Relaxed point defects in NH3 (P212121)

Each is one defect in a periodic cell, named by the atoms that it adds and removes. Nearby atoms may have rearranged, and its site needn't be the most stable one. Unless it was free, the lattice is the bulk crystal's, which may come from another functional.

O in place of one N atom (H96N31O, atomic moments summing to 0.7 μB), relaxed in HSE06:
128
Lattice="6.8108 -5.6333 -5.8176 6.8108 5.6333 -5.8176 6.8108 -5.6333 5.8176" pbc="T T T"
H 12.976 0.032 -9.417
H 12.307 -0.2 -9.206
H 10.392 -0.012 -8.519
H 14.424 -3.113 -8.257
H 10.948 -3.179 -8.17
N 15.375 -2.796 -8.085
N 11.89 -2.817 -8.045
H 15.278 -1.861 -7.692
H 11.763 -1.885 -7.649
H 8.472 0.883 -6.898
H 11.952 0.886 -6.947
N 8.4 -0.037 -6.459
N 11.789 -0.025 -6.515
H 9.358 -0.368 -6.372
H 12.706 -0.434 -6.374
H 13.221 -2.91 -6.154
H 16.622 -2.969 -6.089
H 9.746 -2.904 -6.028
H 9.597 2.727 -5.882
H 8.295 -5.662 -5.653
H 11.503 -5.543 -5.708
H 18.354 -5.563 -5.556
H 14.84 -5.418 -5.612
H 11.41 0.148 -5.586
H 8.06 0.115 -5.509
H 7.613 -2.335 -5.351
H 11.159 -2.486 -5.329
H 14.568 -2.509 -5.314
N 13.594 -2.784 -5.214
N 6.81 -2.879 -5.05
N 16.952 -2.864 -5.132
N 10.206 -2.778 -5.128
N 6.586 2.898 -5.018
H 7.28 3.624 -4.871
H 13.626 -3.708 -4.785
H 16.965 -3.799 -4.713
H 10.285 -3.701 -4.71
H 10.331 1.882 -4.687
H 7.003 2.011 -4.742
H 7.195 -3.708 -4.599
H 13.546 -6.602 -4.072
H 13.558 -0.947 -4.065
H 16.766 -6.521 -4.013
H 10.196 -0.909 -4.004
H 10.66 -6.77 -3.926
H 6.742 -0.923 -3.923
N 13.586 -5.659 -3.675
O 8.226 -5.33 -3.661
H 9.207 -5.256 -3.743
H 12.635 -5.291 -3.724
N 16.758 -5.581 -3.613
N 6.904 0.029 -3.598
N 10.283 0.013 -3.571
N 10.758 -5.812 -3.549
H 15.781 -5.353 -3.452
H 12.696 0.31 -3.504
H 5.987 0.459 -3.52
H 9.331 0.339 -3.431
H 12.295 -2.674 -3.157
H 5.462 2.946 -3.166
H 8.995 2.957 -3.183
H 5.571 -2.841 -3.122
H 15.681 -2.815 -3.098
H 8.988 -2.562 -3.073
H 3.874 -0.137 -2.796
H 13.809 -5.76 -2.687
H 8.094 -5.517 -2.71
H 7.275 -0.049 -2.652
H 10.679 -0.138 -2.645
H 10.97 -5.911 -2.544
H 11.035 -8.875 -2.332
H 14.394 -8.84 -2.324
H 4.192 -3.23 -2.343
H 10.998 -3.168 -2.303
H 14.292 -3.185 -2.326
H 7.669 -3.064 -2.268
N 11.996 -8.583 -2.174
N 15.328 -8.463 -2.198
N 5.129 -2.861 -2.204
N 15.254 -2.894 -2.177
N 11.954 -2.834 -2.212
N 8.593 -2.662 -2.141
H 5.01 -1.893 -1.906
H 15.202 -7.529 -1.805
H 11.874 -1.913 -1.775
H 15.196 -1.947 -1.8
H 8.449 -1.72 -1.771
H 11.939 -7.672 -1.721
H 5.171 0.953 -1.194
H 1.772 0.907 -1.148
H 11.995 0.87 -1.096
H 8.567 1.012 -1.121
H 12.019 -4.693 -1.008
H 8.68 -4.532 -1.029
H 2.701 -0.387 -0.852
N 8.541 -5.521 -0.81
N 1.739 -0.059 -0.819
N 5.09 0.005 -0.821
H 6.041 -0.332 -0.7
N 11.93 -0.057 -0.67
N 8.458 0.084 -0.708
H 9.463 -5.89 -0.591
N 11.904 -5.642 -0.648
H 12.848 -5.992 -0.501
H 12.891 -0.362 -0.544
H 9.4 -0.249 -0.523
H 6.394 -2.932 -0.256
H 9.81 -2.777 -0.247
H 13.212 -2.801 -0.198
H 13.164 -8.827 -0.085
H 8.008 -5.548 0.057
H 11.475 -5.555 0.274
H 4.333 -2.598 0.33
H 7.754 -2.512 0.546
H 11.111 -8.201 0.629
N 3.424 -2.819 0.725
N 6.795 -2.823 0.676
N 10.136 -2.78 0.719
H 11.118 -2.509 0.701
H 10.145 -3.753 1.024
H 6.866 -3.761 1.076
H 10.092 -6.633 1.76
N 10.223 -5.685 2.119
N 6.836 -5.65 2.163
H 9.288 -5.33 2.299
H 5.586 -2.792 2.72
H 8.913 -2.706 2.689
H 7.249 -5.775 3.086

O in place of one N atom (H96N31O, charge -1), loosely relaxed in HSE06:
128
Lattice="6.8108 -5.6333 -5.8176 6.8108 5.6333 -5.8176 6.8108 -5.6333 5.8176" pbc="T T T"
H 12.781 -0.212 -9.626
H 12.208 -0.653 -9.423
H 10.372 0.056 -8.644
H 14.37 -3.046 -8.279
N 15.319 -2.717 -8.125
H 10.901 -3.229 -8.044
N 11.869 -2.919 -8.005
H 15.221 -1.786 -7.716
H 11.83 -1.967 -7.636
H 12.024 0.822 -6.971
H 8.572 0.853 -6.879
H 12.924 -0.424 -6.467
N 11.963 -0.098 -6.536
N 8.518 -0.064 -6.433
H 9.48 -0.376 -6.327
H 13.222 -2.968 -6.061
H 16.631 -2.835 -6.092
H 9.709 -2.914 -5.955
H 9.659 2.652 -5.945
H 14.887 -5.364 -5.694
H 8.256 -5.582 -5.573
H 11.505 -5.586 -5.593
H 18.335 -5.459 -5.597
H 11.633 0.043 -5.584
H 8.156 0.082 -5.49
H 11.189 -2.55 -5.374
H 7.524 -2.197 -5.418
H 14.568 -2.513 -5.259
N 10.247 -2.808 -5.099
N 13.611 -2.831 -5.13
N 16.957 -2.798 -5.128
N 6.713 -2.727 -5.115
N 10.22 2.734 -5.101
N 6.534 2.865 -5.048
H 7.062 3.714 -4.871
H 16.93 -3.755 -4.763
H 7.129 2.075 -4.814
H 13.672 -3.753 -4.695
H 10.313 -3.738 -4.686
H 7.094 -3.588 -4.657
H 10.381 1.791 -4.749
H 16.723 -6.471 -4.11
H 13.587 -6.572 -4.022
O 7.802 -5.017 -3.958
H 10.28 -0.999 -3.989
H 13.599 -0.928 -3.988
H 10.435 -6.634 -3.93
H 6.738 -0.89 -3.932
N 16.687 -5.533 -3.71
H 9.465 -5.347 -3.717
N 10.462 -5.662 -3.624
N 13.549 -5.643 -3.601
H 12.556 -5.4 -3.596
N 10.36 -0.056 -3.598
N 7.005 0.036 -3.594
H 15.709 -5.345 -3.509
H 9.405 0.277 -3.497
H 6.149 0.576 -3.527
H 12.751 0.328 -3.412
H 5.377 2.789 -3.155
H 8.924 3.04 -3.231
H 7.594 -5.318 -3.068
H 5.633 -2.806 -3.121
H 9.037 -2.75 -3.116
H 15.705 -2.79 -3.067
H 12.344 -2.702 -3.132
H 3.951 -0.153 -2.718
H 10.735 -0.157 -2.656
H 13.826 -5.757 -2.629
H 10.684 -5.69 -2.632
H 7.359 -0.083 -2.645
H 10.957 -8.746 -2.454
H 4.258 -3.267 -2.377
H 14.404 -8.805 -2.327
N 11.913 -8.466 -2.254
H 7.744 -3.182 -2.268
H 11.048 -3.152 -2.257
H 14.334 -3.206 -2.287
N 15.348 -8.445 -2.221
N 5.184 -2.889 -2.209
N 8.665 -2.766 -2.17
N 12.002 -2.811 -2.18
N 15.292 -2.9 -2.143
H 5.04 -1.944 -1.851
H 8.526 -1.8 -1.874
H 11.842 -7.558 -1.794
H 15.253 -7.521 -1.797
H 11.924 -1.872 -1.786
H 15.221 -1.963 -1.739
H 8.592 1.064 -1.207
H 8.623 -4.767 -1.089
H 1.796 0.881 -1.121
H 5.182 0.861 -1.112
H 11.969 0.968 -1.138
H 12.056 -4.752 -0.997
N 8.493 0.134 -0.793
H 2.678 -0.411 -0.729
N 1.722 -0.065 -0.748
N 5.092 -0.072 -0.708
N 11.935 0.045 -0.701
N 8.509 -5.669 -0.63
N 11.904 -5.67 -0.581
H 6.039 -0.412 -0.578
H 9.437 -0.199 -0.622
H 9.45 -6.02 -0.474
H 12.906 -0.206 -0.53
H 12.824 -6.058 -0.4
H 6.406 -2.968 -0.268
H 9.788 -2.875 -0.275
H 13.064 -8.663 -0.151
H 13.151 -2.831 -0.226
H 8.114 -5.487 0.29
H 11.477 -5.511 0.332
H 4.316 -2.544 0.43
H 7.767 -2.527 0.52
H 11.127 -8.167 0.657
N 6.807 -2.83 0.659
N 10.102 -2.809 0.695
H 11.085 -2.542 0.673
H 6.877 -3.753 1.089
H 10.112 -3.76 1.062
H 10.125 -6.599 1.827
N 10.263 -5.667 2.221
N 6.887 -5.64 2.257
H 9.337 -5.327 2.46
H 5.536 -2.667 2.658
H 8.909 -2.673 2.659
H 7.293 -5.786 3.182

C in place of one N atom (CH96N31, charge -1), loosely relaxed in r2SCAN+rVV10:
128
Lattice="6.8108 -5.6333 -5.8176 6.8108 5.6333 -5.8176 6.8108 -5.6333 5.8176" pbc="T T T"
H 13.603 -0.611 -9.829
H 10.808 -0.128 -8.734
H 14.365 -3.166 -8.224
H 10.97 -3.127 -8.212
N 15.328 -2.856 -8.078
N 11.943 -2.824 -8.149
H 11.909 -1.872 -7.772
H 15.248 -1.957 -7.59
H 8.619 0.934 -6.929
H 11.998 0.897 -6.823
N 8.603 -0.02 -6.552
H 9.586 -0.294 -6.47
N 11.896 -0.029 -6.396
H 12.841 -0.411 -6.345
H 13.2 -2.939 -6.146
H 9.864 -2.816 -6.144
H 16.689 -2.868 -5.964
H 9.627 2.69 -6
H 18.199 -5.538 -5.57
H 11.48 -5.446 -5.568
H 7.725 -2.261 -5.596
H 8.241 0.049 -5.599
H 14.912 -5.529 -5.542
H 8.045 -5.381 -5.453
H 11.258 -2.454 -5.369
H 11.58 0.113 -5.435
N 6.821 -2.646 -5.322
H 14.474 -2.321 -5.35
N 13.571 -2.775 -5.207
N 10.283 -2.714 -5.218
N 6.56 2.698 -5.207
N 10.155 2.841 -5.139
H 7.275 3.419 -5.146
H 13.744 -3.696 -4.794
H 10.295 -3.649 -4.797
H 7.016 -3.515 -4.789
H 6.964 1.83 -4.849
H 17.109 -3.806 -4.68
H 10.292 1.917 -4.718
H 16.855 -6.585 -4.112
H 13.511 -6.55 -3.997
H 10.147 -6.526 -3.969
H 6.773 -0.938 -4.01
H 10.202 -0.876 -3.998
H 13.498 -0.866 -3.868
N 16.953 -5.66 -3.683
N 10.159 -5.561 -3.625
N 13.551 -5.609 -3.591
H 9.162 -5.27 -3.624
N 6.94 -0.028 -3.564
C 6.952 -5.266 -3.533
H 12.58 -5.301 -3.504
H 5.956 -4.796 -3.53
N 10.268 0.034 -3.529
H 6.024 0.406 -3.445
H 9.305 0.354 -3.406
H 16.048 -5.436 -3.274
H 12.695 0.439 -3.313
H 5.473 2.895 -3.295
H 12.292 -2.765 -3.249
H 15.714 -2.711 -3.17
H 9.195 -2.599 -3.238
H 8.888 2.991 -3.189
H 5.675 -2.816 -2.905
H 8.102 -3.725 -2.818
H 13.904 -5.716 -2.638
H 10.437 -5.616 -2.644
H 7.294 -0.208 -2.619
H 3.916 -0.088 -2.555
H 10.638 -0.145 -2.592
H 10.918 -8.814 -2.455
H 7.139 -5.511 -2.477
H 14.438 -8.808 -2.427
H 14.331 -3.146 -2.4
N 8.754 -3.01 -2.411
N 11.861 -8.461 -2.288
N 15.386 -8.445 -2.329
H 11.02 -3.206 -2.318
H 4.182 -3.113 -2.308
N 11.991 -2.885 -2.279
N 15.29 -2.83 -2.246
N 5.114 -2.786 -2.054
H 8.196 -2.27 -1.986
H 15.292 -7.502 -1.936
H 11.94 -1.944 -1.874
H 11.74 -7.548 -1.837
H 15.21 -1.898 -1.829
H 5.007 -1.805 -1.781
H 8.571 0.878 -1.093
H 11.935 0.903 -1.063
H 5.186 0.989 -1.091
H 8.56 -5.081 -0.986
H 12.056 -4.828 -1.023
H 1.779 0.93 -1.033
N 8.393 -0.05 -0.693
N 11.853 -0.033 -0.654
N 5.097 0.059 -0.67
N 11.891 -5.722 -0.556
H 9.301 -0.512 -0.639
N 1.605 0.029 -0.578
H 6.053 -0.264 -0.513
H 13.168 -8.547 -0.376
H 12.801 -6.151 -0.387
N 8.56 -5.881 -0.354
H 13.163 -3.066 -0.382
H 9.837 -2.999 -0.405
H 2.53 -0.376 -0.425
H 12.812 -0.302 -0.428
H 6.394 -2.91 -0.268
H 9.538 -6.087 -0.151
H 11.519 -5.5 0.372
H 4.273 -2.491 0.382
H 8.137 -5.568 0.522
H 11.132 -2.616 0.536
H 7.786 -2.482 0.491
N 10.14 -2.87 0.566
H 11.239 -8.173 0.7
N 6.823 -2.78 0.655
N 10.266 -8.469 0.799
H 10.131 -3.801 0.992
H 6.894 -3.71 1.076
H 10.173 -6.596 1.986
N 6.821 -5.58 2.378
N 10.268 -5.642 2.352
H 9.319 -5.316 2.537
H 8.937 -2.697 2.539
H 5.452 -2.646 2.607
H 7.188 -5.743 3.32

C in place of one N atom (CH96N31, charge +1), loosely relaxed in r2SCAN+rVV10:
128
Lattice="6.8108 -5.6333 -5.8176 6.8108 5.6333 -5.8176 6.8108 -5.6333 5.8176" pbc="T T T"
H 13.653 -0.535 -9.016
H 10.629 -0.397 -8.339
H 10.868 -3.251 -8.159
N 15.353 -2.896 -8.109
N 11.833 -2.953 -8.01
H 15.023 -2.001 -7.74
H 11.787 -2.012 -7.612
H 8.777 0.952 -7.083
H 11.875 0.975 -7.008
N 8.591 0.021 -6.693
N 11.849 0.002 -6.682
H 12.832 -0.287 -6.635
H 16.491 -2.868 -6.266
H 9.46 -0.285 -6.257
H 13.084 -3.031 -6.174
H 9.76 -3.077 -6.092
H 9.832 2.801 -6.12
H 7.927 0.152 -5.929
H 19.493 -4.984 -5.704
H 11.517 0.041 -5.715
H 14.958 -5.532 -5.492
H 14.35 -2.294 -5.463
H 11.484 -5.513 -5.367
N 13.503 -2.826 -5.263
H 11.062 -2.546 -5.261
N 6.873 -2.32 -5.308
H 7.896 -2.33 -5.317
N 6.801 2.849 -5.346
H 7.772 3.168 -5.334
H 17.424 -3.585 -5.133
N 10.103 -2.879 -5.148
N 19.378 -5.626 -4.919
H 13.813 -3.724 -4.884
H 10.256 1.919 -4.806
H 6.797 1.991 -4.784
H 10.193 -3.787 -4.678
H 6.597 -3.018 -4.624
H 17.919 -5.668 -4.14
H 7.635 -4.904 -4.149
H 9.986 -0.958 -4.08
H 13.581 -6.618 -3.965
H 13.364 -0.947 -3.955
H 6.749 -0.604 -4.036
H 16.825 -6.912 -3.87
H 10.073 -6.506 -3.875
C 6.656 -5.28 -3.813
N 10.061 0.006 -3.734
H 9.101 0.358 -3.685
N 13.827 -5.692 -3.6
N 17.095 -5.978 -3.498
H 16.29 -5.343 -3.537
H 12.943 -5.201 -3.46
H 15.776 -2.738 -3.527
N 13.556 -0.036 -3.53
N 10.257 -5.608 -3.417
H 12.36 -2.852 -3.371
N 6.762 0.231 -3.442
H 12.654 0.4 -3.345
H 5.789 0.481 -3.269
H 6.211 -4.522 -3.16
H 5.285 -2.246 -3.155
H 9.042 2.942 -3.161
H 9.353 -5.274 -3.084
H 8.842 -2.713 -3.14
H 5.455 2.765 -3.113
H 10.369 -0.067 -2.765
H 14.22 -5.837 -2.664
H 3.719 -0.091 -2.736
H 10.785 -5.812 -2.562
H 14.5 -3.271 -2.649
N 15.456 -2.922 -2.571
H 7.721 2.197 -2.568
H 7.151 -0.053 -2.54
H 11.092 -3.286 -2.423
N 12.063 -2.969 -2.396
H 4.034 -2.947 -2.387
H 11.201 -9.024 -2.3
H 14.333 -8.845 -2.253
N 12.101 -8.543 -2.274
H 7.49 -3.067 -2.277
N 4.996 -2.621 -2.251
N 15.32 -8.573 -2.226
N 8.47 -2.79 -2.19
H 15.385 -2.005 -2.112
H 12.051 -2.028 -2.002
H 11.886 -7.597 -1.943
H 15.321 -7.6 -1.895
H 8.438 -1.837 -1.81
H 4.917 -1.796 -1.642
H 1.853 0.771 -1.161
H 12.205 -4.849 -1.141
H 8.387 -4.777 -1.039
H 8.706 0.889 -1.018
N 1.844 -0.213 -0.87
H 5.136 0.844 -0.949
H 2.818 -0.45 -0.668
H 9.253 -6.072 -0.571
N 8.299 -5.715 -0.637
N 11.844 -5.666 -0.643
N 8.587 -0.035 -0.591
H 13.406 -3.059 -0.491
N 5.065 -0.063 -0.476
H 13.362 -8.295 -0.401
H 9.517 -0.413 -0.411
H 12.641 -6.19 -0.273
H 6.276 -2.986 -0.277
H 6.023 -0.383 -0.325
H 9.762 -2.91 -0.239
H 1.358 -0.255 0.023
H 11.012 -7.751 0.105
H 11.337 -5.316 0.171
H 7.976 -5.58 0.325
N 10.219 -8.319 0.409
H 7.66 -2.494 0.423
H 11.212 -2.593 0.461
N 6.727 -2.852 0.63
H 4.3 -2.381 0.604
H 12.814 -0.944 0.587
N 3.352 -2.755 0.661
N 10.227 -2.786 0.667
H 6.865 -3.786 1.03
H 10.235 -3.717 1.11
H 10.115 -6.464 1.691
N 10.131 -5.552 2.157
H 9.149 -5.329 2.327
H 8.813 -2.921 2.617
H 5.591 -2.804 2.57
H 7.19 -5.846 3.193

C in place of one N atom (CH96N31, atomic moments summing to 0.5 μB), loosely relaxed in r2SCAN+rVV10:
128
Lattice="6.8108 -5.6333 -5.8176 6.8108 5.6333 -5.8176 6.8108 -5.6333 5.8176" pbc="T T T"
H 13.504 -0.79 -9.902
C 13.474 0.037 -9.206
H 12.657 0.74 -9.228
H 10.571 -0.035 -8.51
H 11.021 -3.159 -8.274
H 14.377 -3.169 -8.199
N 11.963 -2.802 -8.112
N 15.333 -2.835 -8.066
H 11.84 -1.875 -7.693
H 15.241 -1.909 -7.633
H 8.607 0.893 -6.896
H 11.96 0.913 -6.849
N 8.525 -0.04 -6.48
H 9.485 -0.369 -6.362
N 11.87 -0.011 -6.416
H 12.825 -0.352 -6.296
H 9.822 -2.938 -6.132
H 13.207 -2.907 -6.119
H 16.598 -2.93 -6.121
H 9.774 2.728 -6.087
H 8.18 -5.538 -5.584
H 11.545 -5.483 -5.492
H 14.873 -5.543 -5.532
H 18.262 -5.522 -5.537
H 8.152 0.097 -5.537
H 11.498 0.144 -5.476
H 7.76 -2.44 -5.37
N 6.786 -2.727 -5.259
H 11.128 -2.413 -5.304
H 14.534 -2.419 -5.304
H 7.673 3.169 -5.328
N 10.184 -2.786 -5.187
N 13.589 -2.784 -5.178
N 6.736 2.771 -5.249
H 10.304 -3.714 -4.768
H 13.703 -3.723 -4.785
H 17.092 -3.722 -4.769
H 6.814 -3.641 -4.804
H 6.863 1.85 -4.818
H 10.261 1.947 -4.732
H 13.526 -6.559 -3.968
H 16.932 -6.525 -4.013
H 6.732 -0.901 -3.997
H 10.084 -6.5 -3.935
H 10.127 -0.884 -3.95
H 13.518 -0.911 -3.939
N 13.64 -5.627 -3.557
N 16.966 -5.579 -3.621
N 6.84 0.019 -3.558
N 10.261 -5.592 -3.493
H 15.993 -5.304 -3.483
N 10.22 0.044 -3.526
H 12.697 -5.262 -3.424
H 5.893 0.379 -3.434
H 9.266 0.388 -3.403
H 12.688 0.374 -3.37
H 9.345 -5.197 -3.277
H 8.941 -2.7 -3.211
H 12.338 -2.734 -3.248
H 15.72 -2.726 -3.233
H 5.559 2.984 -3.222
H 8.902 2.952 -3.185
H 5.468 -2.622 -3.137
H 10.687 -5.792 -2.584
H 14.025 -5.768 -2.62
H 3.858 -0.111 -2.602
H 7.213 -0.142 -2.619
H 10.597 -0.102 -2.586
H 14.419 -8.812 -2.457
H 7.287 -5.634 -2.498
H 11.01 -8.854 -2.394
H 7.651 -3.318 -2.412
H 11.019 -3.255 -2.433
H 14.396 -3.181 -2.389
H 4.128 -3.134 -2.356
N 11.958 -8.496 -2.276
N 15.37 -8.476 -2.3
N 8.565 -2.885 -2.277
N 11.961 -2.881 -2.308
N 15.354 -2.843 -2.285
N 5.077 -2.784 -2.207
H 11.855 -7.562 -1.865
H 15.271 -7.547 -1.877
H 8.379 -1.97 -1.855
H 11.836 -1.951 -1.896
H 15.272 -1.901 -1.888
H 4.968 -1.861 -1.777
H 12.047 -4.773 -1.077
H 1.819 0.934 -1.102
H 8.551 0.881 -1.064
H 12.024 0.884 -1.053
H 5.166 0.955 -1.038
H 8.693 -4.802 -0.92
N 8.435 -0.053 -0.656
N 1.75 -0.011 -0.707
N 11.945 -5.698 -0.65
H 2.713 -0.329 -0.585
N 5.083 0.019 -0.626
N 11.859 -0.042 -0.646
H 12.895 -6.042 -0.5
N 8.549 -5.719 -0.492
H 12.779 -0.455 -0.491
H 9.383 -0.413 -0.531
H 6.039 -0.327 -0.538
H 13.229 -8.526 -0.382
H 13.216 -3.023 -0.385
H 9.478 -6.094 -0.302
H 6.385 -2.929 -0.293
H 9.877 -2.903 -0.316
H 11.552 -5.543 0.282
H 8.113 -5.55 0.418
H 11.137 -8.08 0.482
H 7.739 -2.468 0.503
H 11.205 -2.475 0.541
H 4.298 -2.411 0.532
N 10.186 -8.424 0.628
N 6.786 -2.807 0.641
N 10.238 -2.795 0.635
N 3.346 -2.756 0.667
H 6.88 -3.745 1.043
H 10.307 -3.739 1.026
H 10.159 -6.545 1.877
N 6.822 -5.612 2.289
N 10.281 -5.61 2.279
H 9.338 -5.243 2.414
H 5.523 -2.728 2.599
H 8.966 -2.695 2.591
H 7.239 -5.749 3.213
